Relaxed structures from a DFT study of Ru at the Σ5 (001) twist grain boundary in bcc Mo

They can include metastable forms and reference structures, such as a clean host or a free molecule. Learned potentials proposed many of the starting structures, and made any amorphous part.

A slab (163 Mo and 1 Ru atoms), relaxed in r2SCAN with the first 32 atoms held:
164
Lattice="9.9636 0 0 0 9.9636 0 0 0 38.3" pbc="T T F"
Mo 6.091 0.108 15.738
Mo 8.925 0.887 15.743
Mo 5.013 2.987 15.703
Mo 1.109 5.09 15.738
Mo 3.943 5.869 15.743
Mo 0.031 7.969 15.703
Mo 1.841 2.189 15.95
Mo 8.189 3.787 15.952
Mo 6.823 7.171 15.95
Mo 3.207 8.769 15.952
Mo 3.747 1.057 17.239
Mo 6.282 4.921 17.241
Mo 8.729 6.039 17.239
Mo 1.3 9.903 17.241
Mo 6.525 2.136 17.725
Mo 3.495 3.86 17.706
Mo 1.543 7.118 17.725
Mo 8.477 8.842 17.706
Mo 9.441 1.721 18.032
Mo 0.591 4.265 18.031
Mo 4.458 6.703 18.032
Mo 5.572 9.247 18.031
Mo 1.653 2.368 19.405
Mo 8.374 3.621 19.4
Mo 6.635 7.35 19.405
Mo 3.392 8.603 19.4
Mo 7.506 0.505 19.589
Mo 4.61 1.551 19.585
Mo 5.417 4.436 19.588
Mo 2.524 5.487 19.589
Mo 9.592 6.533 19.585
Mo 0.435 9.418 19.588
Mo 8.778 1.109 6.5
Mo 2.243 1.885 6.504
Mo 4.79 3.099 6.501
Mo 8.224 3.881 6.504
Mo 0.804 5.09 6.5
Mo 4.24 5.868 6.501
Mo 6.784 7.078 6.504
Mo 0.254 7.859 6.501
Mo 2.801 9.074 6.504
Mo 6.23 9.85 6.5
Mo 1.015 0.008 7.944
Mo 4.03 0.987 7.944
Mo 6.991 1.999 7.941
Mo 0.045 2.98 7.939
Mo 3.006 3.991 7.942
Mo 6.023 4.974 7.945
Mo 8.985 5.984 7.945
Mo 2.038 6.968 7.942
Mo 4.999 7.979 7.939
Mo 8.017 8.959 7.94
Mo 6.011 0.001 9.537
Mo 8.997 0.994 9.537
Mo 2.026 1.992 9.55
Mo 5.01 2.988 9.534
Mo 8.005 3.983 9.549
Mo 1.024 4.986 9.537
Mo 4.021 5.973 9.537
Mo 7.004 6.976 9.549
Mo 0.035 7.971 9.534
Mo 3.019 8.967 9.549
Mo 4.013 0.996 11.11
Mo 7.003 1.995 11.098
Mo 0.033 2.988 11.097
Mo 3.022 3.982 11.099
Mo 6.016 4.98 11.108
Mo 8.994 5.979 11.108
Mo 2.024 6.977 11.099
Mo 5.013 7.971 11.097
Mo 8.006 8.964 11.098
Mo 1.032 9.962 11.11
Mo 6.011 0.007 12.674
Mo 8.999 0.988 12.674
Mo 2.016 1.996 12.721
Mo 5.013 2.99 12.665
Mo 8.015 3.981 12.72
Mo 1.025 4.992 12.673
Mo 4.022 5.967 12.673
Mo 6.995 6.978 12.72
Mo 0.033 7.969 12.665
Mo 3.03 8.963 12.721
Mo 7.006 2.013 14.229
Mo 0.033 2.987 14.222
Mo 3.025 3.965 14.229
Mo 2.023 6.994 14.229
Mo 5.015 7.972 14.222
Mo 8.006 8.947 14.229
Mo 1.072 0.007 14.261
Mo 3.976 0.988 14.26
Mo 6.051 4.991 14.26
Mo 8.961 5.968 14.259
Mo 2.522 0.502 21.053
Mo 9.501 1.534 21.056
Mo 6.527 2.491 21.066
Mo 3.5 3.493 21.065
Mo 0.529 4.452 21.055
Mo 7.505 5.483 21.052
Mo 4.519 6.515 21.055
Mo 1.544 7.473 21.066
Mo 8.482 8.476 21.064
Mo 5.51 9.434 21.055
Mo 1.529 2.484 22.627
Mo 8.501 3.498 22.623
Mo 6.511 7.465 22.621
Mo 3.518 8.48 22.621
Mo 7.504 0.501 22.657
Mo 4.518 1.497 22.66
Mo 5.51 4.484 22.657
Mo 2.522 5.481 22.66
Mo 9.5 6.479 22.657
Mo 0.528 9.468 22.66
Mo 2.523 0.496 24.201
Mo 9.497 1.498 24.2
Mo 6.512 2.492 24.194
Mo 3.519 3.486 24.206
Mo 0.531 4.484 24.2
Mo 7.503 5.477 24.198
Mo 4.515 6.483 24.198
Mo 1.53 7.473 24.194
Mo 8.501 8.465 24.204
Mo 5.514 9.466 24.198
Mo 7.502 0.498 25.801
Mo 4.522 1.498 25.803
Mo 1.529 2.49 25.793
Mo 8.499 3.481 25.797
Mo 5.513 4.483 25.799
Mo 2.517 5.481 25.806
Mo 9.503 6.478 25.799
Mo 6.511 7.471 25.778
Mo 3.518 8.465 25.792
Mo 0.534 9.464 25.804
Mo 9.494 1.493 27.35
Mo 6.51 2.489 27.313
Mo 7.506 5.469 27.345
Mo 4.508 6.473 27.341
Mo 1.528 7.471 27.313
Mo 8.51 8.468 27.344
Mo 5.511 9.473 27.342
Mo 2.523 0.494 27.352
Mo 3.524 3.485 27.352
Mo 0.531 4.485 27.35
Mo 1.528 2.487 28.926
Mo 6.509 7.469 28.898
Mo 7.482 0.511 28.975
Mo 4.513 1.518 28.985
Mo 8.507 3.46 28.984
Mo 5.535 4.466 28.975
Mo 2.499 5.472 28.984
Mo 9.515 6.497 28.977
Mo 3.505 8.445 28.976
Mo 0.556 9.468 28.984
Mo 6.509 2.488 30.322
Mo 1.531 7.474 30.322
Mo 2.613 0.574 30.415
Mo 9.582 1.41 30.412
Mo 3.439 3.571 30.415
Mo 0.44 4.404 30.413
Mo 7.531 5.612 30.421
Mo 4.651 6.451 30.419
Mo 8.367 8.49 30.421
Mo 5.487 9.329 30.42
Ru 1.529 2.49 31.71
Mo 6.509 7.472 31.811

A slab (164 Mo and 1 Ru atoms), relaxed in r2SCAN with the first 32 atoms held:
165
Lattice="9.9636 0 0 0 9.9636 0 0 0 38.3" pbc="T T F"
Mo 6.091 0.108 15.738
Mo 8.925 0.887 15.743
Mo 5.013 2.987 15.703
Mo 1.109 5.09 15.738
Mo 3.943 5.869 15.743
Mo 0.031 7.969 15.703
Mo 1.841 2.189 15.95
Mo 8.189 3.787 15.952
Mo 6.823 7.171 15.95
Mo 3.207 8.769 15.952
Mo 3.747 1.057 17.239
Mo 6.282 4.921 17.241
Mo 8.729 6.039 17.239
Mo 1.3 9.903 17.241
Mo 6.525 2.136 17.725
Mo 3.495 3.86 17.706
Mo 1.543 7.118 17.725
Mo 8.477 8.842 17.706
Mo 9.441 1.721 18.032
Mo 0.591 4.265 18.031
Mo 4.458 6.703 18.032
Mo 5.572 9.247 18.031
Mo 1.653 2.368 19.405
Mo 8.374 3.621 19.4
Mo 6.635 7.35 19.405
Mo 3.392 8.603 19.4
Mo 7.506 0.505 19.589
Mo 4.61 1.551 19.585
Mo 5.417 4.436 19.588
Mo 2.524 5.487 19.589
Mo 9.592 6.533 19.585
Mo 0.435 9.418 19.588
Mo 8.78 1.109 6.5
Mo 2.245 1.885 6.504
Mo 4.793 3.1 6.502
Mo 8.227 3.881 6.504
Mo 0.806 5.091 6.501
Mo 4.242 5.868 6.501
Mo 6.786 7.078 6.504
Mo 0.256 7.859 6.501
Mo 2.804 9.075 6.504
Mo 6.232 9.85 6.5
Mo 1.017 0.008 7.944
Mo 4.032 0.988 7.944
Mo 6.993 1.999 7.941
Mo 0.048 2.98 7.94
Mo 3.008 3.991 7.943
Mo 6.025 4.974 7.946
Mo 8.987 5.985 7.946
Mo 2.041 6.968 7.943
Mo 5.001 7.979 7.94
Mo 8.019 8.96 7.941
Mo 6.013 0.001 9.538
Mo 8.999 0.994 9.538
Mo 5.011 2.988 9.534
Mo 8.007 3.983 9.549
Mo 1.026 4.986 9.538
Mo 4.023 5.973 9.538
Mo 7.006 6.976 9.549
Mo 0.037 7.971 9.534
Mo 3.021 8.967 9.55
Mo 2.028 1.992 9.55
Mo 4.015 0.997 11.11
Mo 7.005 1.995 11.098
Mo 0.034 2.988 11.098
Mo 3.024 3.982 11.099
Mo 6.017 4.98 11.109
Mo 8.995 5.979 11.109
Mo 2.025 6.977 11.099
Mo 5.015 7.971 11.098
Mo 8.008 8.964 11.098
Mo 1.034 9.962 11.11
Mo 6.013 0.007 12.674
Mo 9 0.988 12.675
Mo 2.018 1.996 12.721
Mo 5.014 2.99 12.665
Mo 8.016 3.981 12.721
Mo 1.026 4.992 12.673
Mo 4.023 5.967 12.673
Mo 6.996 6.978 12.721
Mo 0.035 7.969 12.665
Mo 3.032 8.963 12.721
Mo 7.006 2.013 14.229
Mo 0.033 2.987 14.222
Mo 3.026 3.965 14.23
Mo 2.024 6.994 14.23
Mo 5.016 7.972 14.222
Mo 8.007 8.947 14.229
Mo 1.072 0.006 14.261
Mo 3.977 0.988 14.26
Mo 6.051 4.991 14.26
Mo 8.962 5.968 14.259
Mo 2.523 0.503 21.055
Mo 9.501 1.537 21.057
Mo 6.526 2.494 21.068
Mo 3.499 3.496 21.066
Mo 0.527 4.456 21.056
Mo 7.504 5.485 21.055
Mo 4.52 6.516 21.056
Mo 1.546 7.474 21.07
Mo 8.482 8.477 21.064
Mo 5.512 9.436 21.057
Mo 1.53 2.486 22.617
Mo 8.5 3.501 22.624
Mo 6.51 7.47 22.622
Mo 3.517 8.485 22.616
Mo 7.505 0.504 22.659
Mo 4.521 1.502 22.658
Mo 5.511 4.49 22.654
Mo 2.523 5.486 22.659
Mo 9.499 6.48 22.655
Mo 0.526 9.471 22.657
Mo 2.522 0.501 24.197
Mo 9.497 1.506 24.204
Mo 6.511 2.498 24.203
Mo 3.516 3.488 24.207
Mo 0.529 4.49 24.2
Mo 7.502 5.483 24.199
Mo 4.517 6.484 24.201
Mo 1.532 7.48 24.201
Mo 8.501 8.471 24.203
Mo 5.513 9.47 24.203
Mo 7.503 0.509 25.791
Mo 4.526 1.502 25.799
Mo 1.534 2.492 25.777
Mo 8.5 3.489 25.803
Mo 5.516 4.495 25.794
Mo 2.522 5.487 25.808
Mo 9.502 6.478 25.795
Mo 6.511 7.483 25.785
Mo 3.511 8.476 25.787
Mo 0.527 9.466 25.799
Mo 2.519 0.488 27.337
Mo 6.503 2.501 27.337
Mo 3.524 3.487 27.348
Mo 0.532 4.508 27.339
Mo 7.498 5.48 27.339
Mo 4.507 6.473 27.345
Mo 1.54 7.474 27.319
Mo 8.52 8.466 27.349
Mo 9.494 1.505 27.366
Mo 5.506 9.478 27.356
Mo 7.483 0.504 28.911
Mo 1.544 2.504 28.899
Mo 6.513 7.484 28.905
Mo 4.517 1.516 28.973
Mo 8.5 3.467 28.995
Mo 5.525 4.509 28.981
Mo 2.512 5.489 28.997
Mo 9.513 6.481 28.969
Mo 3.509 8.457 28.981
Mo 0.549 9.466 28.976
Mo 1.456 7.46 30.322
Mo 2.509 0.623 30.411
Mo 6.543 2.489 30.39
Mo 3.448 3.493 30.411
Mo 0.56 4.348 30.422
Mo 7.472 5.604 30.419
Mo 4.627 6.513 30.428
Mo 9.556 1.509 30.544
Mo 8.427 8.485 30.464
Mo 5.513 9.389 30.453
Ru 7.603 0.549 31.688
Mo 1.515 2.493 31.812
Mo 6.522 7.502 31.809

A slab (163 Mo and 1 Ru atoms), relaxed in r2SCAN with the first 32 atoms held:
164
Lattice="9.9636 0 0 0 9.9636 0 0 0 38.3" pbc="T T F"
Mo 6.091 0.108 15.738
Mo 8.925 0.887 15.743
Mo 5.013 2.987 15.703
Mo 1.109 5.09 15.738
Mo 3.943 5.869 15.743
Mo 0.031 7.969 15.703
Mo 1.841 2.189 15.95
Mo 8.189 3.787 15.952
Mo 6.823 7.171 15.95
Mo 3.207 8.769 15.952
Mo 3.747 1.057 17.239
Mo 6.282 4.921 17.241
Mo 8.729 6.039 17.239
Mo 1.3 9.903 17.241
Mo 6.525 2.136 17.725
Mo 3.495 3.86 17.706
Mo 1.543 7.118 17.725
Mo 8.477 8.842 17.706
Mo 9.441 1.721 18.032
Mo 0.591 4.265 18.031
Mo 4.458 6.703 18.032
Mo 5.572 9.247 18.031
Mo 1.653 2.368 19.405
Mo 8.374 3.621 19.4
Mo 6.635 7.35 19.405
Mo 3.392 8.603 19.4
Mo 7.506 0.505 19.589
Mo 4.61 1.551 19.585
Mo 5.417 4.436 19.588
Mo 2.524 5.487 19.589
Mo 9.592 6.533 19.585
Mo 0.435 9.418 19.588
Mo 8.865 0.932 6.535
Mo 2.114 2.162 6.524
Mo 5.018 2.809 6.53
Mo 8.115 4.186 6.513
Mo 0.908 4.797 6.51
Mo 4.119 6.166 6.517
Mo 6.923 6.807 6.524
Mo 0.105 8.111 6.532
Mo 2.998 8.852 6.541
Ru 6.011 9.961 6.635
Mo 1.026 0.016 7.913
Mo 3.994 1.006 7.925
Mo 7.015 2.009 7.921
Mo 0.023 2.965 7.933
Mo 3.036 3.991 7.921
Mo 6.004 4.965 7.933
Mo 9.012 5.999 7.946
Mo 2.024 6.981 7.924
Mo 5.013 7.968 7.941
Mo 8.032 8.963 7.911
Mo 6.012 0.004 9.543
Mo 8.999 0.988 9.547
Mo 5.012 2.984 9.541
Mo 8.007 3.991 9.55
Mo 1.03 4.984 9.537
Mo 4.017 5.971 9.547
Mo 0.047 7.977 9.548
Mo 2.021 2 9.559
Mo 7.012 6.978 9.551
Mo 3.023 8.967 9.556
Mo 1.034 0.003 11.102
Mo 4.018 0.997 11.099
Mo 7.006 1.992 11.084
Mo 0.033 2.99 11.095
Mo 3.029 3.985 11.089
Mo 6.016 4.978 11.107
Mo 9 5.984 11.109
Mo 2.023 6.975 11.093
Mo 5.016 7.971 11.093
Mo 8.005 8.966 11.084
Mo 6.011 0.011 12.672
Mo 9.003 0.986 12.678
Mo 2.014 1.999 12.723
Mo 5.013 2.988 12.667
Mo 8.015 3.983 12.718
Mo 1.028 4.991 12.672
Mo 4.021 5.968 12.677
Mo 6.998 6.979 12.722
Mo 0.037 7.973 12.667
Mo 3.034 8.961 12.723
Mo 7.006 2.013 14.225
Mo 0.034 2.989 14.221
Mo 3.026 3.966 14.225
Mo 2.023 6.995 14.227
Mo 5.015 7.971 14.22
Mo 8.008 8.947 14.224
Mo 1.07 0.008 14.257
Mo 3.98 0.989 14.256
Mo 6.054 4.991 14.257
Mo 8.958 5.967 14.257
Mo 2.523 0.504 21.051
Mo 9.501 1.537 21.054
Mo 6.527 2.494 21.066
Mo 3.5 3.496 21.064
Mo 0.528 4.455 21.055
Mo 7.505 5.486 21.051
Mo 4.519 6.518 21.055
Mo 1.545 7.475 21.066
Mo 8.482 8.478 21.064
Mo 5.51 9.437 21.054
Mo 1.528 2.488 22.621
Mo 8.5 3.503 22.622
Mo 6.51 7.47 22.621
Mo 3.518 8.485 22.622
Mo 7.504 0.505 22.658
Mo 4.518 1.502 22.659
Mo 5.509 4.49 22.658
Mo 2.522 5.487 22.658
Mo 9.499 6.484 22.659
Mo 0.528 9.472 22.658
Mo 2.521 0.503 24.197
Mo 9.497 1.506 24.197
Mo 6.512 2.498 24.196
Mo 3.518 3.491 24.203
Mo 0.531 4.49 24.196
Mo 7.503 5.485 24.197
Mo 4.515 6.488 24.197
Mo 1.53 7.48 24.196
Mo 8.5 8.473 24.203
Mo 5.513 9.471 24.196
Mo 7.502 0.508 25.804
Mo 4.522 1.503 25.803
Mo 1.529 2.497 25.782
Mo 8.498 3.492 25.796
Mo 5.512 4.489 25.803
Mo 2.52 5.49 25.804
Mo 9.504 6.485 25.803
Mo 6.51 7.479 25.782
Mo 3.516 8.474 25.796
Mo 0.53 9.471 25.803
Mo 2.522 0.495 27.344
Mo 9.487 1.502 27.342
Mo 6.51 2.498 27.317
Mo 3.53 3.493 27.345
Mo 0.53 4.501 27.341
Mo 7.504 5.477 27.345
Mo 4.506 6.484 27.342
Mo 1.528 7.48 27.317
Mo 8.511 8.475 27.345
Mo 5.512 9.483 27.341
Mo 1.527 2.497 28.9
Mo 6.508 7.478 28.9
Mo 7.485 0.514 28.982
Mo 4.526 1.522 28.984
Mo 8.493 3.476 28.983
Mo 5.532 4.482 28.982
Mo 2.503 5.496 28.982
Mo 9.507 6.504 28.984
Mo 3.511 8.457 28.983
Mo 0.55 9.463 28.982
Mo 6.511 2.5 30.324
Mo 1.529 7.481 30.324
Mo 2.537 0.635 30.422
Mo 9.627 1.488 30.421
Mo 3.389 3.509 30.424
Mo 0.516 4.362 30.42
Mo 7.518 5.617 30.422
Mo 4.644 6.47 30.421
Mo 8.371 8.491 30.424
Mo 5.498 9.344 30.42
Mo 1.526 2.5 31.806
Mo 6.508 7.482 31.806

A slab (163 Mo and 1 Ru atoms), relaxed in r2SCAN with the first 32 atoms held:
164
Lattice="9.9636 0 0 0 9.9636 0 0 0 38.3" pbc="T T F"
Mo 6.091 0.108 15.738
Mo 8.925 0.887 15.743
Mo 5.013 2.987 15.703
Mo 1.109 5.09 15.738
Mo 3.943 5.869 15.743
Mo 0.031 7.969 15.703
Mo 1.841 2.189 15.95
Mo 8.189 3.787 15.952
Mo 6.823 7.171 15.95
Mo 3.207 8.769 15.952
Mo 3.747 1.057 17.239
Mo 6.282 4.921 17.241
Mo 8.729 6.039 17.239
Mo 1.3 9.903 17.241
Mo 6.525 2.136 17.725
Mo 3.495 3.86 17.706
Mo 1.543 7.118 17.725
Mo 8.477 8.842 17.706
Mo 9.441 1.721 18.032
Mo 0.591 4.265 18.031
Mo 4.458 6.703 18.032
Mo 5.572 9.247 18.031
Mo 1.653 2.368 19.405
Mo 8.374 3.621 19.4
Mo 6.635 7.35 19.405
Mo 3.392 8.603 19.4
Mo 7.506 0.505 19.589
Mo 4.61 1.551 19.585
Mo 5.417 4.436 19.588
Mo 2.524 5.487 19.589
Mo 9.592 6.533 19.585
Mo 0.435 9.418 19.588
Mo 1.887 1.926 6.539
Mo 5.111 3.159 6.52
Mo 8.019 3.812 6.535
Mo 1.123 5.193 6.507
Mo 3.909 5.783 6.511
Mo 7.098 7.161 6.521
Mo 9.916 7.794 6.52
Mo 3.088 9.108 6.535
Mo 5.965 9.831 6.533
Ru 9.004 0.993 6.636
Mo 4.016 1.005 7.915
Mo 6.984 2.006 7.918
Mo 0.042 3.002 7.923
Mo 3.012 3.956 7.933
Mo 6.024 4.989 7.925
Mo 8.993 5.955 7.936
Mo 2.038 6.995 7.942
Mo 5.01 7.972 7.925
Mo 8 8.964 7.94
Mo 1.055 9.96 7.916
Mo 6.01 0.004 9.542
Mo 9.002 0.991 9.544
Mo 5.012 2.994 9.543
Mo 1.032 4.99 9.537
Mo 4.02 5.972 9.538
Mo 0.036 7.973 9.535
Mo 2.022 1.987 9.56
Mo 8.002 3.978 9.557
Mo 7.003 6.971 9.559
Mo 3.034 8.971 9.563
Mo 4.013 0.998 11.102
Mo 7.008 1.995 11.088
Mo 0.033 2.985 11.086
Mo 3.023 3.981 11.094
Mo 6.019 4.982 11.1
Mo 8.996 5.974 11.108
Mo 2.028 6.981 11.097
Mo 5.014 7.968 11.094
Mo 8.006 8.964 11.092
Mo 1.032 9.962 11.097
Mo 6.01 0.007 12.676
Mo 9.002 0.987 12.674
Mo 2.016 1.995 12.725
Mo 5.014 2.991 12.666
Mo 8.013 3.979 12.723
Mo 1.029 4.993 12.672
Mo 4.021 5.967 12.673
Mo 6.998 6.978 12.723
Mo 0.033 7.97 12.666
Mo 3.035 8.962 12.723
Mo 7.006 2.012 14.226
Mo 0.034 2.989 14.219
Mo 3.026 3.965 14.227
Mo 2.023 6.992 14.227
Mo 5.014 7.97 14.22
Mo 8.006 8.946 14.226
Mo 1.07 0.007 14.254
Mo 3.978 0.987 14.255
Mo 6.053 4.988 14.256
Mo 8.961 5.969 14.258
Mo 2.522 0.504 21.051
Mo 9.501 1.537 21.055
Mo 6.526 2.494 21.066
Mo 3.499 3.496 21.064
Mo 0.528 4.455 21.054
Mo 7.504 5.486 21.051
Mo 4.519 6.518 21.054
Mo 1.544 7.476 21.066
Mo 8.481 8.478 21.064
Mo 5.51 9.437 21.055
Mo 1.528 2.488 22.621
Mo 8.499 3.503 22.622
Mo 6.51 7.47 22.621
Mo 3.518 8.485 22.622
Mo 7.503 0.505 22.658
Mo 4.517 1.502 22.658
Mo 5.509 4.49 22.658
Mo 2.521 5.487 22.658
Mo 9.499 6.484 22.658
Mo 0.527 9.472 22.658
Mo 2.521 0.503 24.197
Mo 9.496 1.506 24.197
Mo 6.511 2.498 24.196
Mo 3.518 3.491 24.203
Mo 0.531 4.49 24.196
Mo 7.503 5.485 24.197
Mo 4.515 6.488 24.197
Mo 1.529 7.48 24.196
Mo 8.499 8.473 24.203
Mo 5.513 9.472 24.196
Mo 7.502 0.508 25.804
Mo 4.522 1.503 25.803
Mo 1.528 2.497 25.782
Mo 8.497 3.492 25.796
Mo 5.511 4.489 25.803
Mo 2.52 5.49 25.804
Mo 9.504 6.485 25.803
Mo 6.51 7.479 25.782
Mo 3.515 8.474 25.796
Mo 0.53 9.471 25.803
Mo 2.521 0.495 27.344
Mo 9.487 1.502 27.342
Mo 6.509 2.498 27.317
Mo 3.529 3.493 27.345
Mo 0.53 4.501 27.341
Mo 7.503 5.477 27.344
Mo 4.505 6.484 27.342
Mo 1.527 7.48 27.317
Mo 8.511 8.475 27.345
Mo 5.511 9.483 27.341
Mo 1.526 2.496 28.9
Mo 6.508 7.478 28.9
Mo 7.484 0.514 28.981
Mo 4.525 1.523 28.984
Mo 8.493 3.476 28.982
Mo 5.532 4.481 28.983
Mo 2.502 5.496 28.982
Mo 9.507 6.504 28.984
Mo 3.511 8.457 28.983
Mo 0.55 9.463 28.982
Mo 6.511 2.499 30.324
Mo 1.528 7.481 30.324
Mo 2.536 0.635 30.422
Mo 9.624 1.488 30.421
Mo 3.388 3.51 30.424
Mo 0.515 4.363 30.42
Mo 7.519 5.617 30.422
Mo 4.643 6.469 30.421
Mo 8.37 8.491 30.424
Mo 5.497 9.344 30.42
Mo 1.525 2.499 31.805
Mo 6.507 7.481 31.804
